Relaxed structures from a DFT study of Os on Ru's site at the coherent twin boundary on (10-12) in Ru (P63/mmc)

They can include metastable forms and reference structures, such as a clean host or a free molecule. Learned potentials proposed many of the starting structures, and made any amorphous part.

A guest at one site (OsRu263), relaxed in r2SCAN:
264
Lattice="8.1128 -6.3332 0 8.1128 6.3332 0 0 0 34.8499" pbc="T T T"
Ru 2.707 -0.401 0.46
Ru 5.409 -0.397 0.461
Ru 8.113 -0.395 0.461
Ru 10.816 -0.397 0.461
Ru 13.519 -0.401 0.46
Ru 8.113 5.934 0.462
Ru 5.408 -4.15 0.982
Os 8.113 -4.147 0.98
Ru 10.818 -4.15 0.982
Ru 5.41 2.186 0.98
Ru 8.113 2.186 0.98
Ru 10.815 2.186 0.98
Ru 4.057 -2.139 2.018
Ru 6.759 -2.139 2.016
Ru 9.467 -2.139 2.016
Ru 12.169 -2.139 2.018
Ru 6.761 4.195 2.017
Ru 9.465 4.195 2.017
Ru 1.355 0.455 2.557
Ru 4.056 0.454 2.558
Ru 6.762 0.455 2.559
Ru 9.464 0.455 2.559
Ru 12.169 0.454 2.558
Ru 14.871 0.455 2.557
Ru 5.407 -3.86 3.619
Ru 8.113 -3.863 3.616
Ru 10.819 -3.86 3.619
Ru 5.408 2.472 3.616
Ru 8.113 2.474 3.617
Ru 10.817 2.472 3.616
Ru 2.705 -1.274 4.113
Ru 5.409 -1.272 4.112
Ru 8.113 -1.271 4.111
Ru 10.817 -1.272 4.112
Ru 13.52 -1.274 4.113
Ru 8.113 5.062 4.11
Ru 1.352 0.718 5.189
Ru 4.056 0.718 5.189
Ru 6.761 0.718 5.189
Ru 9.465 0.718 5.189
Ru 12.169 0.718 5.189
Ru 14.873 0.718 5.189
Ru 4.056 -3.033 5.721
Ru 6.76 -3.033 5.723
Ru 9.466 -3.033 5.723
Ru 12.17 -3.033 5.721
Ru 6.76 3.299 5.72
Ru 9.465 3.299 5.72
Ru 2.704 -1.036 6.691
Ru 5.408 -1.035 6.691
Ru 8.113 -1.036 6.69
Ru 10.817 -1.035 6.691
Ru 13.522 -1.036 6.691
Ru 8.113 5.298 6.689
Ru 8.113 -4.64 7.331
Ru 2.704 1.692 7.331
Ru 5.408 1.692 7.331
Ru 8.113 1.693 7.331
Ru 10.817 1.692 7.331
Ru 13.522 1.692 7.331
Ru 4.056 -2.748 8.64
Ru 6.761 -2.749 8.64
Ru 9.465 -2.749 8.64
Ru 12.169 -2.748 8.64
Ru 1.352 -0.16 8.641
Ru 4.056 -0.159 8.641
Ru 6.761 -0.16 8.641
Ru 9.465 -0.16 8.641
Ru 12.169 -0.159 8.641
Ru 14.874 -0.16 8.641
Ru 6.761 3.584 8.64
Ru 9.465 3.584 8.64
Ru 8.113 -4.64 9.95
Ru 2.704 1.693 9.95
Ru 5.409 1.693 9.95
Ru 8.113 1.694 9.949
Ru 10.817 1.693 9.95
Ru 13.521 1.693 9.95
Ru 2.704 -1.036 10.591
Ru 5.408 -1.036 10.591
Ru 8.113 -1.036 10.591
Ru 10.817 -1.036 10.591
Ru 13.521 -1.036 10.591
Ru 8.113 5.297 10.591
Ru 4.056 -3.034 11.56
Ru 6.761 -3.034 11.56
Ru 9.465 -3.034 11.56
Ru 12.169 -3.034 11.56
Ru 6.761 3.299 11.56
Ru 9.465 3.299 11.56
Ru 1.352 0.718 12.091
Ru 4.056 0.718 12.091
Ru 6.761 0.718 12.091
Ru 9.465 0.718 12.091
Ru 12.169 0.718 12.091
Ru 14.874 0.718 12.091
Ru 2.704 -1.271 13.17
Ru 5.409 -1.271 13.17
Ru 8.113 -1.271 13.17
Ru 10.817 -1.271 13.17
Ru 13.521 -1.271 13.17
Ru 8.113 5.062 13.17
Ru 5.409 -3.86 13.664
Ru 8.113 -3.86 13.664
Ru 10.817 -3.86 13.664
Ru 5.409 2.473 13.664
Ru 8.113 2.473 13.664
Ru 10.817 2.473 13.664
Ru 1.352 0.454 14.722
Ru 4.056 0.454 14.722
Ru 6.761 0.454 14.722
Ru 9.465 0.454 14.722
Ru 12.169 0.454 14.722
Ru 14.874 0.454 14.722
Ru 4.056 -2.139 15.263
Ru 6.761 -2.139 15.263
Ru 9.465 -2.139 15.263
Ru 12.169 -2.139 15.263
Ru 6.761 4.195 15.263
Ru 9.465 4.195 15.263
Ru 5.409 -4.147 16.3
Ru 8.113 -4.147 16.3
Ru 10.817 -4.147 16.3
Ru 5.409 2.186 16.3
Ru 8.113 2.186 16.3
Ru 10.817 2.186 16.3
Ru 2.704 -0.397 16.819
Ru 5.409 -0.397 16.819
Ru 8.113 -0.397 16.819
Ru 10.817 -0.397 16.819
Ru 13.521 -0.397 16.819
Ru 8.113 5.936 16.819
Ru 4.056 -2.417 17.886
Ru 6.761 -2.417 17.886
Ru 9.465 -2.417 17.886
Ru 12.169 -2.417 17.886
Ru 6.761 3.916 17.886
Ru 9.465 3.916 17.886
Ru 6.761 -5.001 18.405
Ru 9.465 -5.001 18.405
Ru 4.056 1.332 18.405
Ru 6.761 1.332 18.405
Ru 9.465 1.332 18.405
Ru 12.169 1.332 18.405
Ru 2.704 -0.676 19.442
Ru 5.409 -0.676 19.442
Ru 8.113 -0.676 19.442
Ru 10.817 -0.676 19.442
Ru 13.521 -0.676 19.442
Ru 8.113 5.657 19.442
Ru 5.409 -3.269 19.983
Ru 8.113 -3.269 19.983
Ru 10.817 -3.269 19.983
Ru 5.409 3.064 19.983
Ru 8.113 3.064 19.983
Ru 10.817 3.064 19.983
Ru 1.352 1.045 21.04
Ru 4.056 1.045 21.04
Ru 6.761 1.045 21.04
Ru 9.465 1.045 21.04
Ru 12.169 1.045 21.04
Ru 14.874 1.045 21.04
Ru 4.056 -1.544 21.535
Ru 6.761 -1.544 21.535
Ru 9.465 -1.544 21.535
Ru 12.169 -1.544 21.535
Ru 6.761 4.79 21.535
Ru 9.465 4.79 21.535
Ru 5.409 -3.533 22.613
Ru 8.113 -3.533 22.613
Ru 10.817 -3.533 22.613
Ru 5.409 2.8 22.613
Ru 8.113 2.8 22.613
Ru 10.817 2.8 22.613
Ru 8.113 -6.114 23.145
Ru 2.704 0.219 23.145
Ru 5.409 0.219 23.145
Ru 8.113 0.219 23.145
Ru 10.817 0.219 23.145
Ru 13.521 0.219 23.145
Ru 4.056 -1.779 24.113
Ru 6.761 -1.779 24.113
Ru 9.465 -1.779 24.113
Ru 12.169 -1.779 24.113
Ru 6.761 4.554 24.113
Ru 9.465 4.554 24.113
Ru 6.761 -4.508 24.755
Ru 9.465 -4.508 24.755
Ru 4.056 1.825 24.754
Ru 6.761 1.825 24.755
Ru 9.465 1.825 24.755
Ru 12.169 1.825 24.754
Ru 5.409 -2.656 26.064
Ru 8.113 -2.656 26.064
Ru 10.817 -2.656 26.064
Ru 2.704 -0.067 26.064
Ru 5.409 -0.067 26.064
Ru 8.113 -0.067 26.063
Ru 10.817 -0.067 26.064
Ru 13.521 -0.067 26.064
Ru 5.409 3.677 26.064
Ru 8.113 3.677 26.064
Ru 10.817 3.677 26.064
Ru 8.113 6.267 26.064
Ru 6.761 -4.508 27.373
Ru 9.465 -4.508 27.373
Ru 4.056 1.825 27.373
Ru 6.761 1.825 27.374
Ru 9.465 1.825 27.374
Ru 12.169 1.825 27.373
Ru 4.056 -1.779 28.014
Ru 6.761 -1.779 28.015
Ru 9.465 -1.779 28.015
Ru 12.169 -1.779 28.014
Ru 6.761 4.554 28.014
Ru 9.465 4.554 28.014
Ru 8.113 -6.116 28.982
Ru 2.705 0.218 28.983
Ru 5.408 0.218 28.983
Ru 8.113 0.219 28.983
Ru 10.817 0.218 28.983
Ru 13.521 0.218 28.983
Ru 5.409 -3.533 29.514
Ru 8.113 -3.534 29.514
Ru 10.817 -3.533 29.514
Ru 5.408 2.799 29.515
Ru 8.113 2.799 29.514
Ru 10.817 2.799 29.515
Ru 4.056 -1.544 30.593
Ru 6.761 -1.544 30.594
Ru 9.465 -1.544 30.594
Ru 12.17 -1.544 30.593
Ru 6.761 4.789 30.593
Ru 9.465 4.789 30.593
Ru 1.351 1.045 31.086
Ru 4.056 1.044 31.088
Ru 6.76 1.045 31.088
Ru 9.465 1.045 31.088
Ru 12.169 1.044 31.088
Ru 14.874 1.045 31.086
Ru 5.409 -3.27 32.145
Ru 8.113 -3.27 32.142
Ru 10.817 -3.27 32.145
Ru 5.408 3.063 32.145
Ru 8.113 3.064 32.145
Ru 10.818 3.063 32.145
Ru 2.705 -0.678 32.686
Ru 5.407 -0.675 32.685
Ru 8.113 -0.677 32.687
Ru 10.818 -0.675 32.685
Ru 13.521 -0.678 32.686
Ru 8.113 5.656 32.686
Ru 6.759 -5 33.724
Ru 9.467 -5 33.724
Ru 4.056 1.331 33.724
Ru 6.761 1.331 33.723
Ru 9.465 1.331 33.723
Ru 12.17 1.331 33.724
Ru 4.057 -2.419 34.243
Ru 6.763 -2.417 34.242
Ru 9.463 -2.417 34.242
Ru 12.169 -2.419 34.243
Ru 6.76 3.914 34.242
Ru 9.466 3.914 34.242

A guest at one site (OsRu263), relaxed in r2SCAN:
264
Lattice="8.1128 -6.3332 0 8.1128 6.3332 0 0 0 34.8499" pbc="T T T"
Ru 2.702 -0.398 0.461
Ru 5.408 -0.395 0.458
Os 8.113 -0.398 0.46
Ru 10.818 -0.395 0.458
Ru 13.523 -0.398 0.461
Ru 8.113 5.935 0.461
Ru 8.113 -4.15 0.98
Ru 5.409 -4.147 0.98
Ru 10.816 -4.147 0.98
Ru 5.406 2.189 0.981
Ru 8.113 2.187 0.978
Ru 10.82 2.189 0.981
Ru 4.057 -2.138 2.017
Ru 6.763 -2.14 2.018
Ru 9.463 -2.14 2.018
Ru 12.169 -2.138 2.017
Ru 6.759 4.195 2.018
Ru 9.466 4.195 2.018
Ru 1.351 0.455 2.559
Ru 4.057 0.454 2.558
Ru 6.758 0.453 2.557
Ru 9.467 0.453 2.557
Ru 12.168 0.454 2.558
Ru 14.874 0.455 2.559
Ru 5.407 -3.862 3.618
Ru 8.113 -3.86 3.615
Ru 10.818 -3.862 3.618
Ru 5.408 2.475 3.617
Ru 8.113 2.473 3.617
Ru 10.818 2.475 3.617
Ru 2.705 -1.27 4.111
Ru 5.409 -1.271 4.111
Ru 8.113 -1.271 4.114
Ru 10.817 -1.271 4.111
Ru 13.521 -1.27 4.111
Ru 8.113 5.062 4.11
Ru 1.352 0.718 5.189
Ru 4.056 0.72 5.189
Ru 6.761 0.719 5.191
Ru 9.464 0.719 5.191
Ru 12.169 0.72 5.189
Ru 14.873 0.718 5.189
Ru 4.056 -3.033 5.722
Ru 6.761 -3.034 5.721
Ru 9.465 -3.034 5.721
Ru 12.17 -3.033 5.722
Ru 6.761 3.3 5.721
Ru 9.465 3.3 5.721
Ru 2.705 -1.036 6.689
Ru 5.409 -1.036 6.69
Ru 8.113 -1.035 6.69
Ru 10.817 -1.036 6.69
Ru 13.521 -1.036 6.689
Ru 8.113 5.298 6.69
Ru 8.113 -4.64 7.33
Ru 2.704 1.694 7.331
Ru 5.408 1.694 7.331
Ru 8.113 1.695 7.332
Ru 10.817 1.694 7.331
Ru 13.521 1.694 7.331
Ru 4.057 -2.748 8.64
Ru 6.761 -2.748 8.64
Ru 9.465 -2.748 8.64
Ru 12.169 -2.748 8.64
Ru 1.352 -0.159 8.64
Ru 4.057 -0.159 8.64
Ru 6.761 -0.159 8.64
Ru 9.465 -0.159 8.64
Ru 12.169 -0.159 8.64
Ru 14.874 -0.159 8.64
Ru 6.761 3.585 8.641
Ru 9.465 3.585 8.641
Ru 8.113 -4.64 9.95
Ru 2.704 1.693 9.95
Ru 5.408 1.694 9.95
Ru 8.113 1.694 9.95
Ru 10.817 1.694 9.95
Ru 13.521 1.693 9.95
Ru 2.704 -1.036 10.591
Ru 5.409 -1.036 10.591
Ru 8.113 -1.036 10.591
Ru 10.817 -1.036 10.591
Ru 13.521 -1.036 10.591
Ru 8.113 5.298 10.591
Ru 4.056 -3.033 11.56
Ru 6.761 -3.033 11.559
Ru 9.465 -3.033 11.559
Ru 12.169 -3.033 11.56
Ru 6.761 3.3 11.56
Ru 9.465 3.3 11.56
Ru 1.352 0.719 12.091
Ru 4.056 0.719 12.091
Ru 6.761 0.719 12.091
Ru 9.465 0.719 12.091
Ru 12.169 0.719 12.091
Ru 14.874 0.719 12.091
Ru 2.704 -1.271 13.17
Ru 5.409 -1.271 13.17
Ru 8.113 -1.271 13.17
Ru 10.817 -1.271 13.17
Ru 13.521 -1.271 13.17
Ru 8.113 5.062 13.17
Ru 5.409 -3.86 13.664
Ru 8.113 -3.86 13.664
Ru 10.817 -3.86 13.664
Ru 5.409 2.473 13.664
Ru 8.113 2.473 13.664
Ru 10.817 2.473 13.664
Ru 1.352 0.454 14.722
Ru 4.056 0.454 14.722
Ru 6.761 0.454 14.722
Ru 9.465 0.454 14.722
Ru 12.169 0.454 14.722
Ru 14.874 0.454 14.722
Ru 4.056 -2.139 15.262
Ru 6.761 -2.139 15.262
Ru 9.465 -2.139 15.262
Ru 12.169 -2.139 15.262
Ru 6.761 4.195 15.262
Ru 9.465 4.195 15.262
Ru 5.409 -4.147 16.3
Ru 8.113 -4.147 16.3
Ru 10.817 -4.147 16.3
Ru 5.409 2.186 16.3
Ru 8.113 2.186 16.3
Ru 10.817 2.186 16.3
Ru 2.704 -0.398 16.819
Ru 5.409 -0.398 16.819
Ru 8.113 -0.398 16.819
Ru 10.817 -0.398 16.819
Ru 13.521 -0.398 16.819
Ru 8.113 5.936 16.819
Ru 4.056 -2.418 17.886
Ru 6.761 -2.418 17.886
Ru 9.465 -2.418 17.886
Ru 12.169 -2.418 17.886
Ru 6.761 3.915 17.886
Ru 9.465 3.915 17.886
Ru 6.761 -5.002 18.405
Ru 9.465 -5.002 18.405
Ru 4.056 1.332 18.405
Ru 6.761 1.332 18.405
Ru 9.465 1.332 18.405
Ru 12.169 1.332 18.405
Ru 2.704 -0.677 19.442
Ru 5.409 -0.677 19.442
Ru 8.113 -0.677 19.442
Ru 10.817 -0.677 19.442
Ru 13.521 -0.677 19.442
Ru 8.113 5.656 19.442
Ru 5.409 -3.27 19.983
Ru 8.113 -3.27 19.983
Ru 10.817 -3.27 19.983
Ru 5.409 3.064 19.983
Ru 8.113 3.063 19.983
Ru 10.817 3.064 19.983
Ru 1.352 1.045 21.04
Ru 4.056 1.045 21.04
Ru 6.761 1.045 21.04
Ru 9.465 1.045 21.04
Ru 12.169 1.045 21.04
Ru 14.874 1.045 21.04
Ru 4.056 -1.544 21.535
Ru 6.761 -1.544 21.535
Ru 9.465 -1.544 21.535
Ru 12.169 -1.544 21.535
Ru 6.761 4.789 21.535
Ru 9.465 4.789 21.535
Ru 5.409 -3.534 22.613
Ru 8.113 -3.534 22.613
Ru 10.817 -3.534 22.613
Ru 5.409 2.799 22.613
Ru 8.113 2.799 22.613
Ru 10.817 2.799 22.613
Ru 8.113 -6.115 23.145
Ru 2.704 0.218 23.145
Ru 5.409 0.218 23.145
Ru 8.113 0.218 23.145
Ru 10.817 0.218 23.145
Ru 13.521 0.218 23.145
Ru 4.056 -1.78 24.113
Ru 6.761 -1.78 24.113
Ru 9.465 -1.78 24.113
Ru 12.169 -1.78 24.113
Ru 6.761 4.554 24.113
Ru 9.465 4.554 24.113
Ru 6.761 -4.509 24.755
Ru 9.465 -4.509 24.755
Ru 4.056 1.824 24.755
Ru 6.761 1.824 24.755
Ru 9.465 1.824 24.755
Ru 12.169 1.824 24.755
Ru 5.408 -2.656 26.064
Ru 8.113 -2.656 26.064
Ru 10.817 -2.656 26.064
Ru 2.704 -0.067 26.064
Ru 5.409 -0.067 26.064
Ru 8.113 -0.067 26.064
Ru 10.817 -0.067 26.064
Ru 13.521 -0.067 26.064
Ru 5.409 3.677 26.064
Ru 8.113 3.677 26.064
Ru 10.817 3.677 26.064
Ru 8.113 6.266 26.065
Ru 6.761 -4.509 27.374
Ru 9.465 -4.509 27.374
Ru 4.057 1.824 27.373
Ru 6.761 1.824 27.373
Ru 9.465 1.824 27.373
Ru 12.169 1.824 27.373
Ru 4.056 -1.78 28.015
Ru 6.761 -1.78 28.014
Ru 9.465 -1.78 28.014
Ru 12.169 -1.78 28.015
Ru 6.761 4.554 28.015
Ru 9.465 4.554 28.015
Ru 8.113 -6.115 28.983
Ru 2.704 0.219 28.984
Ru 5.409 0.218 28.983
Ru 8.113 0.218 28.983
Ru 10.817 0.218 28.983
Ru 13.521 0.219 28.984
Ru 5.409 -3.535 29.513
Ru 8.113 -3.534 29.515
Ru 10.817 -3.535 29.513
Ru 5.409 2.8 29.514
Ru 8.113 2.799 29.515
Ru 10.817 2.8 29.514
Ru 4.056 -1.545 30.594
Ru 6.76 -1.545 30.593
Ru 9.466 -1.545 30.593
Ru 12.17 -1.545 30.594
Ru 6.76 4.789 30.594
Ru 9.465 4.789 30.594
Ru 1.352 1.045 31.088
Ru 4.057 1.044 31.088
Ru 6.76 1.045 31.088
Ru 9.466 1.045 31.088
Ru 12.169 1.044 31.088
Ru 14.874 1.045 31.088
Ru 5.408 -3.27 32.144
Ru 8.113 -3.269 32.146
Ru 10.817 -3.27 32.144
Ru 5.407 3.065 32.144
Ru 8.113 3.063 32.146
Ru 10.818 3.065 32.144
Ru 2.704 -0.676 32.687
Ru 5.406 -0.678 32.684
Ru 8.113 -0.674 32.686
Ru 10.819 -0.678 32.684
Ru 13.522 -0.676 32.687
Ru 8.113 5.655 32.686
Ru 6.762 -5.003 33.724
Ru 9.464 -5.003 33.724
Ru 4.057 1.331 33.724
Ru 6.758 1.33 33.725
Ru 9.468 1.33 33.725
Ru 12.169 1.331 33.724
Ru 4.057 -2.418 34.243
Ru 6.759 -2.418 34.245
Ru 9.466 -2.418 34.245
Ru 12.169 -2.418 34.243
Ru 6.761 3.915 34.244
Ru 9.465 3.915 34.244
